Relaxed surfaces of BeCd3Te4 (I-42m)

Miller indices refer to the conventional cell with roughly a = 6.2 Å, c = 12.4 Å. A slab's termination, or an adsorbate's site, needn't be the most stable one. Unless it was free, the lattice is the bulk crystal's, which may come from another functional.

A (110) slab (3 Be, 9 Cd and 12 Te atoms), relaxed in r2SCAN+rVV10 with the first 8 atoms held:
24
Lattice="7.5769 0 0 -2.463 7.1654 0 0 0 25.6155" pbc="T T F"
Cd 0 0 11.592
Te 0.27 2.796 11.592
Be 2.557 3.583 11.592
Te 2.557 6.002 11.592
Te 3.7 2.767 13.561
Cd 3.788 0 13.792
Cd -1.232 3.583 13.792
Te -1.32 6.349 14.024
Te -0.08 2.467 6.839
Te 2.754 6.439 6.839
Be 7.26 0.226 7.626
Cd 2.234 3.813 7.613
Te -1.289 6.328 9.146
Cd -1.141 3.506 9.222
Cd 1.428 7.104 9.222
Te 3.771 2.717 9.652
Te 0.034 2.438 16.019
Te 2.82 6.34 16.019
Cd 2.659 3.51 16.127
Be -2.436 7.146 16.104
Cd 3.471 0.279 17.76
Cd 5.979 3.792 17.76
Te -1.511 6.486 18.248
Te 3.593 2.843 18.701

A (001) slab (3 Be, 9 Cd and 12 Te atoms), relaxed in r2SCAN+rVV10 with the first 14 atoms held:
24
Lattice="6.2247 0 0 0 6.2247 0 0 0 32.8819" pbc="T T F"
Te 4.505 1.72 11.953
Te 1.72 4.505 11.953
Cd 0 0 13.357
Be 3.112 3.112 13.357
Te 1.72 1.72 14.762
Te 4.505 4.505 14.762
Cd 3.112 0 16.441
Cd 0 3.112 16.441
Te 4.832 1.392 18.12
Te 1.392 4.832 18.12
Be 0 0 19.525
Cd 3.112 3.112 19.525
Te 1.392 1.392 20.929
Te 4.832 4.832 20.929
Be 0 0 8.447
Te 1.579 1.579 8.412
Te 4.646 4.646 8.412
Cd 3.112 0 10.217
Cd 0 3.112 10.217
Cd 3.112 0 22.673
Cd 0 3.112 22.673
Te 4.369 1.856 24.433
Te 1.856 4.369 24.433
Cd 0 0 24.514

A (103) slab (6 Be, 18 Cd and 24 Te atoms), relaxed in r2SCAN+rVV10 with the first 20 atoms held:
48
Lattice="11.6148 0 0 3.336 11.9941 0 0 0 24.6721" pbc="T T F"
Te 3.214 4.122 10.621
Te 4.882 10.119 10.621
Cd 4.881 1.873 10.845
Cd 6.549 7.87 10.845
Te 7.471 2.938 11.069
Te 9.139 8.935 11.069
Cd 9.021 0.721 11.703
Cd 10.689 6.719 11.703
Te 11.668 1.43 12.156
Te 13.336 7.427 12.156
Be 3.213 5.567 12.56
Be 4.881 11.564 12.56
Te 3.784 0.393 12.965
Te 5.452 6.39 12.965
Cd 7.353 4.416 13.418
Cd 9.021 10.413 13.418
Te 9.825 5.514 14.051
Te 11.493 11.511 14.051
Cd 11.492 3.265 14.276
Cd 13.16 9.262 14.276
Te 7.913 3.011 6.887
Te 0.84 1.582 7.373
Te 2.594 7.619 7.353
Cd 9.702 1.239 7.774
Cd 12.132 6.228 8.211
Te 5.19 0.313 8.465
Te 6.909 6.376 8.493
Cd 4.278 5.812 8.683
Cd 5.844 11.828 8.673
Be 7.9 4.182 8.896
Te 12.147 11.024 9.411
Te 10.34 4.872 9.615
Be 9.789 10.703 9.6
Cd 12.368 2.867 9.845
Cd 14.036 8.98 9.865
Te 2.665 4.036 14.449
Te 4.094 10.407 14.6
Cd 6.038 8.459 14.695
Be 8.466 1.436 15.489
Cd 4.352 1.576 15.549
Be 10.028 7.416 15.483
Te 6.744 2.991 15.758
Cd 1.667 5.967 15.918
Te 8.402 9.056 15.859
Cd 1.028 0.461 16.606
Te 10.433 2.102 16.609
Te 11.991 8.124 16.676
Te 3.349 0.656 17.872

A (001) slab (3 Be, 9 Cd and 12 Te atoms), relaxed in r2SCAN+rVV10:
24
Lattice="6.2247 0 0 0 6.2247 0 0 0 32.8819" pbc="T T F"
Cd 0 3.112 8.308
Te 4.568 1.109 8.551
Te 1.657 5.116 8.551
Be 0 0 10.065
Cd 3.112 3.112 10.06
Te 1.361 1.435 11.547
Te 4.864 4.789 11.547
Cd 3.112 0 13.208
Cd 0 3.112 13.324
Te 4.493 1.696 14.988
Te 1.732 4.529 14.988
Cd 0 0 16.441
Be 3.112 3.112 16.441
Te 1.732 1.696 17.894
Te 4.493 4.529 17.894
Cd 0 3.112 19.558
Cd 3.112 0 19.673
Te 4.864 1.435 21.335
Te 1.361 4.789 21.335
Be 0 0 22.817
Cd 3.112 3.112 22.822
Te 1.657 1.109 24.331
Te 4.568 5.116 24.331
Cd 0 3.112 24.574

A (103) slab (6 Be, 18 Cd and 24 Te atoms), relaxed in r2SCAN+rVV10:
48
Lattice="6.2247 0 0 0 22.38 0 0 0 24.6721" pbc="T T F"
Te 1.324 16.835 6.874
Te 4.484 5.656 7.223
Cd 0.065 3.971 8.148
Te 1.667 21.282 8.104
Cd 2.729 18.609 8.243
Te 4.561 10.181 8.261
Cd 5.769 7.8 8.583
Te 4.75 13.905 8.902
Be 2.824 0.447 9.334
Cd 0.306 16.04 9.252
Be 5.797 11.875 9.407
Te 2.021 2.742 9.475
Cd 3.371 5.288 9.823
Te 4.647 18.194 10.218
Cd 0.111 20.387 10.259
Te 1.478 7.224 10.451
Cd 3.205 9.553 10.673
Te 4.71 0.366 10.771
Te 1.366 11.661 10.966
Cd 3.278 13.803 11.222
Cd 0.085 2.561 11.595
Te 1.704 16.058 11.808
Te 4.913 4.886 12.099
Be 3.241 17.927 12.171
Be 0.129 6.859 12.502
Te 1.801 19.9 12.573
Te 4.816 8.728 12.865
Cd 3.197 22.225 13.077
Cd 0.166 10.983 13.45
Te 4.478 13.125 13.706
Te 1.598 2.04 13.901
Cd 0.093 15.233 13.999
Te 4.59 17.562 14.221
Cd 3.224 4.399 14.413
Te 1.535 6.592 14.454
Cd 0.258 19.498 14.849
Te 5.134 22.045 15.197
Be 5.937 1.96 15.338
Be 2.685 12.911 15.265
Cd 3.419 8.746 15.42
Te 1.638 10.882 15.77
Cd 2.657 16.986 16.089
Cd 5.841 6.177 16.43
Te 1.448 14.606 16.411
Cd 3.177 20.815 16.525
Te 4.779 3.504 16.568
Te 1.372 19.13 17.449
Te 4.436 7.951 17.798

A (110) slab (5 Be, 15 Cd and 20 Te atoms), relaxed in r2SCAN+rVV10 with the first 16 atoms held:
40
Lattice="7.5769 0 0 -2.463 7.1654 0 0 0 34.4186" pbc="T T F"
Te 3.7 2.767 13.561
Cd 3.788 0 13.792
Cd -1.232 3.583 13.792
Te -1.32 6.349 14.024
Be 0 0 15.993
Te 0 2.419 15.993
Cd 2.557 3.583 15.993
Te 2.827 6.379 15.993
Te -1.32 6.349 17.962
Cd 3.788 0 18.194
Cd -1.232 3.583 18.194
Te 3.7 2.767 18.425
Cd 0 0 20.395
Te 0.27 2.796 20.395
Be 2.557 3.583 20.395
Te 2.557 6.002 20.395
Te -0.101 2.486 6.761
Te 2.73 6.453 6.761
Be 7.224 0.252 7.567
Cd 2.201 3.837 7.568
Cd -1.184 3.536 9.124
Te -1.328 6.356 9.094
Cd 1.385 7.136 9.124
Te 3.742 2.737 9.604
Te 0.221 2.823 11.494
Te 2.516 6.038 11.494
Cd 7.571 0.004 11.573
Be 2.55 3.588 11.569
Te 3.687 2.776 22.444
Cd -1.218 3.595 22.622
Cd 1.318 7.148 22.622
Te -1.358 6.377 22.903
Te 0.011 2.458 24.877
Te 2.793 6.356 24.877
Be 7.572 0.004 24.986
Cd 2.633 3.528 25.005
Cd 3.443 0.297 26.616
Cd 5.952 3.813 26.616
Te -1.537 6.505 27.124
Te 3.574 2.857 27.573

A (102) slab (8 Be, 24 Cd and 32 Te atoms), relaxed in r2SCAN+rVV10 with the first 18 atoms held:
64
Lattice="6.2247 0 0 0 17.5251 0 0 0 30.1392" pbc="T T F"
Te 1.392 13.104 11.996
Te 4.505 6.551 13.762
Cd 0 4.341 13.974
Cd 0 8.722 13.974
Te 4.832 11.125 13.956
Be 0 13.103 13.974
Te 4.832 15.081 13.992
Cd 0 17.485 13.974
Te 4.505 2.13 14.187
Te 1.392 13.103 15.952
Te 1.72 0.152 16.147
Be 3.112 2.13 16.165
Te 1.72 4.108 16.183
Cd 3.112 6.511 16.165
Cd 3.112 10.892 16.165
Cd 3.112 15.274 16.165
Te 1.392 8.682 16.378
Te 4.505 2.129 18.143
Te 1.415 4.43 6.805
Te 1.508 9.056 7.015
Te 1.586 12.92 7.062
Te 1.095 17.489 7.257
Cd 2.664 2.173 7.807
Cd 2.673 6.684 7.755
Be 2.663 10.963 7.828
Cd 2.681 15.318 7.837
Cd 0.131 4.395 9.292
Te 4.495 10.991 9.34
Cd 0.04 8.777 9.402
Cd 0.114 13.133 9.444
Be 6.214 17.516 9.415
Te 4.84 2.021 9.521
Te 4.823 15.505 9.553
Te 4.563 6.537 9.748
Te 1.359 0.024 11.496
Te 1.671 4.564 11.678
Be 3.115 6.538 11.744
Te 1.685 8.531 11.726
Cd 3.137 2.185 11.753
Cd 3.123 10.918 11.773
Cd 3.1 15.343 11.788
Cd 0.01 4.315 18.366
Te 4.798 6.702 18.413
Be 0.002 8.695 18.395
Cd 0.024 13.048 18.386
Cd 6.213 17.415 18.351
Te 4.783 10.669 18.461
Te 4.472 15.209 18.643
Te 1.451 8.696 20.391
Te 1.727 13.212 20.618
Te 1.711 17.253 20.586
Cd 3.226 2.1 20.695
Cd 3.152 6.456 20.738
Be 3.101 15.242 20.724
Te 1.383 4.242 20.799
Cd 3.243 10.838 20.848
Be 5.776 4.27 22.311
Cd 5.776 13.06 22.333
Cd 5.793 17.441 22.302
Cd 5.786 8.549 22.384
Te 4.208 15.27 22.882
Te 4.699 2.313 23.078
Te 4.62 6.177 23.124
Te 4.527 10.803 23.334
